Relaxed surfaces of Sr3Pd (Pnma)

Miller indices refer to the conventional cell with roughly a = 8.2 Å, b = 10.6 Å, c = 7.1 Å. A slab's termination, or an adsorbate's site, needn't be the most stable one. Unless it was free, the lattice is the bulk crystal's, which may come from another functional.

A (111) slab (12 Pd and 36 Sr atoms), relaxed in r2SCAN+rVV10:
48
Lattice="10.7964 0 0 4.7345 11.9305 0 0 0 29.0391" pbc="T T F"
Sr 1.735 2.297 7.799
Sr 8.992 5.967 7.754
Sr 7.308 9.853 7.873
Sr 14.242 11.211 8.564
Pd 10.055 3.677 9.275
Sr 7.072 2.72 9.479
Sr 10.952 9.074 9.561
Pd 3.942 3.426 9.695
Sr 12.542 5.493 9.716
Sr 5.357 6.587 9.715
Pd 8.084 8.171 10.152
Pd 13.836 8.851 10.454
Sr 4.131 0.452 10.752
Sr 11.15 2.018 11.486
Sr 9.086 5.644 11.619
Sr 5.659 9.823 11.685
Sr 12.747 11.391 12.362
Sr 4.227 3.774 12.619
Sr 13.099 7.455 13.031
Sr 9.284 9.074 13.297
Pd 5.322 0.995 13.597
Sr 7.921 2.822 14.186
Pd 10.27 0.862 14.267
Sr 6.246 6.657 14.399
Sr 2.471 0.364 14.64
Pd 9.244 6.159 14.772
Sr 11.592 4.2 14.853
Pd 3.395 6.026 15.442
Sr 4.168 9.878 15.742
Sr 11.149 11.498 16.008
Sr 4.49 3.248 16.42
Sr 11.5 7.561 16.677
Sr 10.427 1.378 17.42
Sr 7.792 9.129 17.354
Sr 8.363 5.004 17.553
Sr 4.586 6.57 18.287
Pd 10.412 10.101 18.585
Pd 5.367 10.781 18.887
Sr 3.36 0.435 19.324
Sr 6.971 1.528 19.323
Pd 4.775 3.596 19.345
Sr 13.295 9.878 19.478
Sr 12.442 4.301 19.56
Pd 9.458 3.344 19.764
Sr 10.006 7.741 20.475
Sr 6.982 4.725 21.24
Sr 6.143 9.099 21.166
Sr 10.522 1.054 21.285

A (010) slab (4 Pd and 12 Sr atoms), relaxed in r2SCAN+rVV10:
16
Lattice="7.1495 0 0 0 8.09 0 0 0 24.5236" pbc="T T F"
Sr 2.245 1.256 7.853
Sr 1.33 5.301 7.853
Sr 5.932 0.378 9.429
Sr 4.792 4.423 9.429
Pd 0.405 3.028 9.851
Pd 3.17 7.073 9.851
Sr 2.376 1.394 11.617
Sr 1.199 5.439 11.617
Sr 5.951 2.651 12.907
Sr 4.774 6.696 12.907
Pd 3.979 1.017 14.673
Pd 6.745 5.062 14.673
Sr 2.357 3.667 15.095
Sr 1.218 7.712 15.095
Sr 5.82 2.789 16.671
Sr 4.905 6.834 16.671

A (102) slab (16 Pd and 48 Sr atoms), relaxed in r2SCAN+rVV10:
64
Lattice="10.66 0 0 0 17.6891 0 0 0 28.6297" pbc="T T F"
Sr 2.665 9.511 8.531
Sr 0.63 17.562 8.828
Sr 4.7 17.562 8.828
Sr 2.665 5.041 8.877
Pd 2.665 15.438 9.068
Pd 2.665 2.118 9.291
Sr 5.984 7.289 9.433
Sr 10.006 7.289 9.433
Sr 0.772 13.212 9.39
Sr 4.558 13.212 9.39
Sr 6.09 3.226 10.036
Sr 9.9 3.226 10.036
Sr 7.995 11.022 10.307
Sr 7.995 15.537 10.284
Pd 7.995 0.826 10.436
Pd 2.665 7.551 10.726
Pd 7.995 5.592 11.101
Pd 2.665 12.474 11.888
Sr 2.665 2.21 12.145
Sr 0.801 9.955 12.082
Sr 4.529 9.955 12.082
Sr 2.665 15.6 12.062
Sr 0.772 5.869 12.746
Sr 4.558 5.869 12.746
Sr 6.063 0.087 12.757
Sr 9.927 0.087 12.757
Sr 7.995 7.961 13.068
Sr 6.042 13.427 13.116
Sr 9.948 13.427 13.116
Pd 7.995 11.006 13.418
Sr 7.995 3.72 13.571
Pd 7.995 15.788 14.125
Pd 2.665 0.281 14.505
Sr 2.665 12.349 15.058
Pd 2.665 5.063 15.212
Sr 0.712 2.642 15.513
Sr 4.618 2.642 15.513
Sr 2.665 8.108 15.562
Sr 6.102 10.2 15.884
Sr 9.888 10.2 15.884
Sr 0.733 15.982 15.873
Sr 4.597 15.982 15.873
Sr 6.131 6.114 16.547
Sr 9.859 6.114 16.547
Sr 7.995 13.858 16.485
Sr 7.995 0.469 16.567
Pd 7.995 3.594 16.741
Pd 2.665 10.476 17.529
Pd 7.995 8.518 17.903
Pd 2.665 15.243 18.194
Sr 2.665 0.531 18.345
Sr 2.665 5.047 18.323
Sr 0.76 12.843 18.593
Sr 4.57 12.843 18.593
Sr 6.102 2.857 19.239
Sr 9.888 2.857 19.239
Sr 0.654 8.78 19.196
Sr 4.676 8.78 19.196
Pd 7.995 13.95 19.339
Pd 7.995 0.63 19.562
Sr 7.995 11.027 19.752
Sr 5.96 16.196 19.801
Sr 10.03 16.196 19.801
Sr 7.995 6.558 20.099

A (112) slab (16 Pd and 48 Sr atoms), relaxed in r2SCAN+rVV10 with the first 26 atoms held:
64
Lattice="13.3822 0 0 -3.6009 14.7388 0 0 0 27.5377" pbc="T T F"
Sr 11.151 4.879 11.938
Sr 4.676 12.35 11.882
Sr 0.559 12.629 11.861
Pd 5.781 0.467 12.104
Sr 1.886 4.714 12.164
Sr -1.886 9.159 12.248
Pd 7.602 13.406 12.308
Sr 8.706 1.522 12.529
Sr 2.231 8.993 12.473
Sr 12.823 1.244 12.551
Sr 7.698 10.344 12.995
Pd 8.226 4.681 13.059
Sr 5.253 6.987 13.586
Sr 3.239 1.25 13.952
Pd 0.266 3.556 14.478
Sr -2.807 12.631 14.543
Sr -0.214 6.715 15.008
Sr 9.051 6.993 14.987
Sr 2.66 13.983 15.065
Pd 10.671 9.57 15.23
Sr 6.777 13.817 15.29
Sr 6.605 3.523 15.374
Pd 2.711 7.77 15.434
Sr 10.722 3.358 15.599
Sr 4.331 10.347 15.677
Sr 0.214 10.626 15.655
Sr -1.318 13.149 7.769
Sr 10.522 9.178 8.206
Sr -0.043 3.111 8.55
Sr 9.191 4.249 8.584
Sr 2.038 10.664 8.636
Sr 6.43 10.527 8.985
Sr 6.666 0.058 9.145
Sr 4.31 6.889 9.33
Sr 0.258 7.015 9.308
Sr 7.299 14.668 9.32
Pd 2.46 4.531 9.386
Pd 0.471 0.356 9.563
Pd 10.722 6.666 9.71
Pd -0.76 10.738 9.763
Sr 3.105 1.507 10.042
Sr 10.039 12.4 10.69
Sr 8.018 7.154 10.915
Sr 5.847 3.633 11.381
Pd 5.302 9.096 11.352
Sr 2.644 4.604 16.156
Pd -0.411 13.88 16.185
Sr 0.474 1.083 16.623
Sr 8.234 10.576 16.848
Sr 5.387 6.73 17.496
Pd 11.151 1.571 17.828
Pd 5.651 12.238 17.775
Pd 8.021 7.881 17.975
Sr 8.234 1.222 18.229
Sr 4.181 1.348 18.207
Pd 6.031 3.706 18.151
Sr 10.974 8.308 18.218
Sr 1.825 8.179 18.393
Sr -1.54 12.449 18.552
Sr 2.852 12.312 18.902
Sr -0.7 3.988 18.953
Sr 8.534 5.126 18.988
Sr 7.751 13.797 19.332
Sr 6.208 9.826 19.768

A (211) slab (16 Pd and 48 Sr atoms), relaxed in r2SCAN+rVV10 with the first 22 atoms held:
64
Lattice="12.8356 0 0 4.8708 14.3692 0 0 0 28.7534" pbc="T T F"
Sr 5.538 4.067 11.91
Sr 13.772 12.015 12.43
Pd 9.269 4.342 12.574
Pd 4.455 1.27 12.836
Sr 4.823 7.966 12.98
Sr 8.186 1.545 13.5
Sr 2.036 5.019 13.739
Sr 11.241 7.228 14.064
Sr 7.974 9.713 14.17
Pd 11.704 10.431 14.182
Sr 4.472 11.763 14.386
Sr 10.141 13.126 14.367
Pd 10.873 0.088 14.571
Sr 1.768 0.807 14.584
Sr 11.337 3.291 14.69
Sr 7.705 5.501 15.015
Sr 14.391 8.975 15.253
Sr 4.919 2.553 15.773
Pd 5.287 9.249 15.917
Pd 13.308 6.177 16.179
Sr 13.676 12.874 16.323
Sr 4.204 6.452 16.843
Sr 12.838 1.339 7.68
Sr 10.888 6.944 7.86
Sr 1.811 5.161 8.081
Pd 11.818 4.117 8.315
Sr 7.135 11.144 8.259
Sr 14.683 13.116 8.404
Sr 5.283 7.155 9.129
Sr 9.014 3.218 9.373
Pd 5.047 13.328 9.442
Pd 13.459 10.867 9.795
Sr 10.861 14.363 10.346
Sr 3.96 10.745 10.379
Sr 2.441 2.3 10.741
Pd 3.064 5.674 10.88
Sr 14.018 8.117 10.89
Pd 6.845 9.549 10.977
Sr 10.602 10.249 11.017
Sr 12.054 4.725 11.074
Sr 8.509 6.921 11.192
Sr 11.612 0.589 11.609
Sr 7.241 12.745 11.579
Sr 10.965 9.93 17.145
Sr 7.372 12.143 17.174
Sr 1.233 3.598 17.561
Sr 11.975 0.271 17.736
Sr 10.524 5.794 17.68
Pd 2.897 0.97 17.776
Sr 8.559 2.402 17.863
Pd 6.678 4.845 17.873
Sr 7.3 8.22 18.013
Sr 3.752 10.525 18.408
Sr 10.653 14.144 18.374
Pd 13.989 14.022 18.958
Pd 9.565 11.561 19.311
Sr 13.563 7.302 19.38
Sr 4.459 3.365 19.625
Sr 12.765 11.773 20.35
Pd 10.76 6.402 20.438
Sr 7.478 13.745 20.495
Sr 7.931 5.359 20.673
Sr 11.689 3.576 20.894
Sr 9.74 9.18 21.073

A (211) slab (24 Pd and 72 Sr atoms), relaxed in r2SCAN+rVV10 with the first 22 atoms held:
96
Lattice="12.8356 0 0 4.8708 14.3692 0 0 0 35.4394" pbc="T T F"
Sr 14.391 8.975 15.253
Sr 4.919 2.553 15.773
Pd 5.287 9.249 15.917
Pd 13.308 6.177 16.179
Sr 13.676 12.874 16.323
Sr 4.204 6.452 16.843
Sr 10.89 9.926 17.082
Sr 7.258 12.136 17.407
Sr 11.956 0.251 17.513
Pd 2.851 0.969 17.525
Sr 8.454 2.301 17.729
Sr 1.287 3.664 17.71
Pd 6.891 4.995 17.914
Sr 10.621 5.714 17.927
Sr 7.354 8.199 18.033
Sr 3.723 10.408 18.358
Sr 10.409 13.882 18.596
Sr 13.772 7.46 19.116
Pd 14.14 14.157 19.26
Pd 9.326 11.085 19.522
Sr 4.823 3.412 19.666
Sr 13.057 11.359 20.186
Sr 12.972 1.053 7.39
Sr 11.152 6.082 7.661
Sr 2.132 4.924 8.295
Sr 7.128 11.356 8.272
Sr 14.961 12.769 8.408
Pd 12.315 3.468 8.846
Sr 5.279 7.473 9.085
Sr 9.222 2.94 9.424
Pd 5.283 13.428 9.594
Pd 12.916 11.322 9.897
Sr 11.052 14.022 10.169
Sr 14.053 8.375 10.542
Sr 2.228 1.955 10.612
Sr 4.297 10.889 10.79
Pd 3.226 5.986 10.916
Pd 7.044 9.534 10.979
Sr 10.44 10.073 11.039
Sr 8.511 6.744 11.085
Sr 12.103 4.878 11.262
Sr 11.591 0.657 11.578
Sr 5.503 3.913 11.573
Sr 7.448 12.747 11.709
Pd 9.221 4.155 12.452
Pd 4.491 1.066 12.646
Sr 13.672 11.973 12.591
Sr 4.847 7.835 12.964
Sr 8.06 1.497 13.399
Sr 2.146 5.026 13.719
Sr 11.246 7.291 14.146
Sr 7.953 9.661 14.147
Pd 11.464 10.366 14.15
Sr 10.137 13.107 14.42
Pd 10.769 0.08 14.537
Sr 1.755 0.876 14.573
Sr 4.445 11.826 14.558
Sr 11.261 3.231 14.733
Sr 7.684 5.404 14.951
Sr 2.058 0.561 20.488
Sr 11.316 2.734 20.707
Sr 7.987 5.089 20.866
Pd 11.808 5.885 20.903
Sr 10.168 8.508 20.881
Sr 4.476 7.227 21.02
Pd 15.984 9.968 21.289
Sr 6.66 10.673 21.292
Sr 16.202 13.043 21.293
Sr 7.595 0.939 21.721
Sr 1.681 4.468 22.04
Sr 9.765 12.499 22.476
Pd 5.251 4.899 22.793
Sr 13.776 8.361 22.848
Pd 13.356 1.81 22.987
Sr 7.164 7.587 23.731
Sr 4.238 2.052 23.867
Sr 10.986 5.308 23.862
Sr 10.474 1.087 24.177
Sr 4.173 10.261 24.4
Sr 6.101 13.59 24.355
Pd 7.568 10.8 24.46
Pd 11.387 14.349 24.524
Sr 10.316 9.445 24.65
Sr 7.513 4.01 24.827
Sr 13.396 11.959 24.897
Sr 3.56 6.312 25.27
Pd 14.532 9.012 25.542
Pd 9.329 6.906 25.845
Sr 13.355 3.025 26.016
Sr 9.333 12.861 26.354
Pd 10.262 2.497 26.594
Sr 12.487 7.565 27.031
Sr 7.61 1.041 27.144
Sr 7.485 8.978 27.168
Sr 16.296 14.252 27.778
Sr 9.605 4.912 28.049

A (101) slab (8 Pd and 24 Sr atoms), relaxed in r2SCAN+rVV10 with the first 10 atoms held:
32
Lattice="10.66 0 0 0 10.7964 0 0 0 24.962" pbc="T T F"
Pd 7.995 6.603 10.707
Sr 7.995 3.626 11.386
Sr 0.768 1.495 11.63
Sr 4.562 1.495 11.63
Sr 2.665 8.437 11.905
Sr 7.995 10.501 13.057
Sr 6.098 6.647 13.332
Sr 9.892 6.647 13.332
Sr 2.665 4.516 13.576
Pd 2.665 1.539 14.255
Sr 7.995 5.798 7.757
Sr 5.96 1.901 8.061
Sr 10.03 1.901 8.061
Sr 2.665 10.397 8.207
Pd 2.665 7.609 9.199
Pd 2.665 2.5 9.418
Sr 0.807 5.234 9.738
Sr 4.523 5.234 9.738
Sr 6.084 8.912 9.773
Sr 9.906 8.912 9.773
Pd 7.995 0.771 10.135
Pd 2.665 7.371 14.827
Sr 6.137 2.907 15.224
Sr 9.853 2.907 15.224
Sr 0.754 10.026 15.189
Sr 4.576 10.026 15.189
Pd 7.995 5.642 15.544
Pd 7.995 0.533 15.763
Sr 7.995 8.541 16.755
Sr 0.63 6.241 16.901
Sr 4.7 6.241 16.901
Sr 2.665 2.344 17.205

A (221) slab (16 Pd and 48 Sr atoms), relaxed in r2SCAN+rVV10 with the first 32 atoms held:
64
Lattice="13.3822 0 0 4.8906 15.6841 0 0 0 26.0331" pbc="T T F"
Sr 3.815 6.242 10.638
Sr 7.932 6.032 10.821
Pd 14.272 5.142 10.928
Pd 8.757 9.038 10.984
Sr 6.261 15.098 11.094
Sr 8.854 2.089 11.154
Sr 10.378 15.1 11.374
Sr 14.176 13.703 11.484
Sr 11.299 10.944 11.611
Sr 15.097 9.547 11.722
Sr 11.73 6.874 11.941
Sr 5.832 9.549 12.001
Pd 16.717 15.609 12.111
Pd 6.312 3.821 12.167
Sr 12.652 2.931 12.274
Sr 3.387 2.721 12.458
Sr 17.198 12.761 13.575
Sr 7.932 12.55 13.759
Pd 14.272 11.66 13.866
Pd 8.757 15.556 13.922
Sr 14.752 5.932 14.032
Sr 8.854 8.607 14.092
Sr 5.487 5.934 14.312
Sr 9.285 4.537 14.422
Sr 6.408 1.778 14.549
Sr 10.206 0.381 14.659
Sr 0.941 0.383 14.939
Sr 11.73 13.393 14.879
Pd 11.827 6.443 15.049
Pd 6.312 10.339 15.105
Sr 12.652 9.449 15.212
Sr 3.387 9.239 15.395
Sr 8.69 15.114 7.646
Sr 12.735 15.251 7.862
Sr 5.903 8.295 7.98
Sr 13.319 11.332 8.161
Pd 9.132 2.164 8.343
Pd 6.048 14.152 8.407
Sr 14.399 7.305 8.527
Sr 10.212 8.583 8.452
Sr 11.094 4.417 8.589
Sr 1.676 3.068 8.803
Sr 6.11 3.193 8.789
Sr 11.749 0.302 8.861
Sr 4.044 12.007 9.108
Pd 11.156 13.085 9.321
Pd 3.578 9.037 9.544
Sr 8.143 11.83 9.471
Pd 3.623 6.444 16.489
Sr 12.442 3.651 16.562
Pd 9.428 2.396 16.712
Sr 3.157 3.474 16.925
Sr 14.474 12.288 17.244
Sr 5.526 12.413 17.23
Sr 8.835 15.18 17.172
Sr 9.49 11.064 17.444
Sr 6.185 8.176 17.506
Pd 1.153 1.329 17.626
Sr 10.372 6.898 17.581
Pd 11.452 13.318 17.69
Sr 7.265 4.149 17.872
Sr 14.681 7.186 18.053
Sr 7.849 0.23 18.171
Sr 11.894 0.367 18.387

A (231) slab (20 Pd and 60 Sr atoms), relaxed in r2SCAN+rVV10 with the first 28 atoms held:
80
Lattice="15.1723 0 0 -2.4244 16.2491 0 0 0 27.8908" pbc="T T F"
Sr 2.045 11.507 11.74
Sr 11.871 9.674 11.96
Sr 2.733 4.282 12.129
Sr -1.437 13.545 12.218
Pd -0.263 3.448 12.55
Sr -0.859 6.509 12.688
Sr 5.731 13.093 12.702
Pd 5.136 16.153 12.84
Sr 6.31 6.057 13.172
Sr 2.139 15.319 13.261
Sr 8.173 9.928 13.43
Sr 2.827 8.095 13.65
Sr 8.862 2.704 13.819
Pd 4.991 10.36 13.848
Pd 11.685 15.03 14.043
Sr 10.238 6.438 14.072
Sr 1.1 1.046 14.241
Sr 8.502 15.462 14.461
Sr -0.636 10.071 14.63
Sr 12.79 3.085 14.719
Pd 11.54 9.237 15.051
Sr 4.787 2.632 15.203
Sr 10.944 12.298 15.189
Pd 4.191 5.693 15.341
Sr 2.941 11.846 15.673
Sr 1.194 4.859 15.762
Sr 4.804 15.717 15.931
Sr -0.542 13.884 16.151
Sr 12.243 1.236 7.609
Sr 9.245 3.999 8.128
Sr 10.49 10.504 8.167
Pd 12.315 4.112 8.34
Sr 12.344 14.363 8.456
Sr 12.869 7.042 8.625
Sr 7.592 13.115 8.562
Sr -0.451 11.105 9.104
Sr 5.47 5.514 9.189
Sr 0.11 3.738 9.319
Sr 3.458 14.408 9.376
Pd 3.408 3.452 9.485
Pd 9.629 15.201 9.463
Sr 1.822 7.656 9.722
Sr 2.515 0.62 10.001
Sr 8.966 7.383 10.272
Pd 0.712 13.896 10.308
Pd 8.686 10.52 10.507
Sr 9.569 0.307 10.622
Sr 5.605 9.758 10.571
Sr 6.106 2.217 11.004
Sr 11.549 4.032 11.09
Pd 8.207 4.525 11.066
Sr 13.613 0.635 11.543
Pd 0.044 9.223 11.629
Sr 9.873 13.142 11.551
Sr 5.487 8.507 16.348
Sr 6.802 12.248 16.34
Pd 1.459 16.167 16.261
Pd 10.893 4.616 16.825
Sr 7.551 5.109 16.801
Sr 12.994 6.925 16.887
Sr 9.531 8.835 17.269
Sr 11.071 15.632 17.32
Pd 7.99 14.87 17.384
Sr 10.134 1.758 17.619
Pd 0.792 11.494 17.583
Sr 1.412 8.522 17.89
Sr 2.105 1.486 18.168
Pd 0.519 5.689 18.406
Pd 7.046 10.189 18.428
Sr 13.217 10.983 18.515
Sr 3.817 5.403 18.571
Sr 13.63 3.627 18.702
Sr 1.954 14.285 18.787
Sr 6.231 2.099 19.265
Sr 9.083 12.276 19.328
Sr 4.331 11.027 19.434
Pd 6.785 5.029 19.551
Sr 6.185 14.886 19.724
Sr 9.855 5.142 19.763
Sr 6.857 7.906 20.282

A (321) slab (20 Pd and 60 Sr atoms), relaxed in r2SCAN+rVV10 with the first 28 atoms held:
80
Lattice="15.1723 0 0 -0.7517 17.8195 0 0 0 26.8517" pbc="T T F"
Sr 10.344 2.605 11.599
Pd 12.394 4.944 11.857
Sr 0.404 5.545 11.851
Sr 12.817 11.486 11.883
Pd 4.105 13.283 12.079
Sr 3.175 2.623 12.261
Sr 1.331 9.681 12.31
Pd -0.35 16.841 12.492
Sr 6.862 0.818 12.689
Sr 4.102 6.759 12.72
Pd 7.285 7.36 12.714
Sr 9.335 9.699 12.972
Sr 5.406 10.601 13.346
Sr 2.647 16.542 13.378
Sr 12.911 7.702 13.474
Sr 10.152 13.643 13.506
Sr 6.223 14.546 13.879
Pd 8.274 16.885 14.138
Sr 11.456 17.486 14.132
Sr 9.448 5.607 14.163
Pd 0.736 7.403 14.359
Sr 14.227 14.563 14.542
Sr 13.134 3.802 14.591
Pd 11.453 10.962 14.773
Sr 0.733 0.88 15.001
Pd 3.916 1.481 14.995
Sr 2.741 12.758 14.969
Sr 5.966 3.82 15.253
Sr 8.875 14.141 7.798
Sr 11.194 0.727 8.203
Sr 13.574 12.794 8.218
Sr 1.644 3.365 8.441
Pd 7.077 11.414 8.432
Pd 14.29 1.545 8.633
Sr 5.497 1.831 8.831
Sr 13.033 4.342 8.821
Sr 2.902 7.2 8.905
Sr 10.031 10.655 8.852
Sr 14.028 8.646 9.166
Sr 3.724 11.528 9.402
Sr 0.75 17.348 9.434
Sr 6.673 8.7 9.917
Pd 8.191 1.215 9.997
Pd 0.202 11.167 9.959
Sr 4.846 15.545 9.982
Pd 3.686 4.733 10.304
Pd 10.551 13.416 10.286
Sr 10.318 6.727 10.517
Sr 12.553 15.738 10.629
Sr 7.416 12.646 10.915
Sr 6.789 4.671 11.015
Sr 8.746 16.478 11.123
Sr 1.084 13.725 11.256
Sr 14.23 1.754 11.451
Sr 2.08 4.671 15.401
Sr 14.474 10.52 15.596
Sr 6.812 7.767 15.729
Sr 9.521 1.754 15.836
Sr 8.142 11.599 15.937
Sr 3.005 8.507 16.222
Sr 5.24 17.517 16.334
Pd 12.624 1.692 16.548
Pd 5.007 10.828 16.566
Pd 8.119 5.21 16.855
Sr 10.712 8.699 16.87
Pd 0.184 13.077 16.893
Sr 8.885 15.544 16.934
Sr 14.808 6.897 17.418
Sr 11.834 12.717 17.449
Sr 1.53 15.598 17.686
Sr 12.656 17.044 17.947
Sr 3.277 2.083 18.031
Sr 10.813 4.594 18.021
Sr 5.527 13.589 17.999
Pd 2.019 4.88 18.219
Sr 14.666 3.06 18.411
Pd 8.482 12.831 18.42
Sr 5.116 5.698 18.649
Sr 1.985 11.45 18.634
Sr 6.684 10.103 19.054
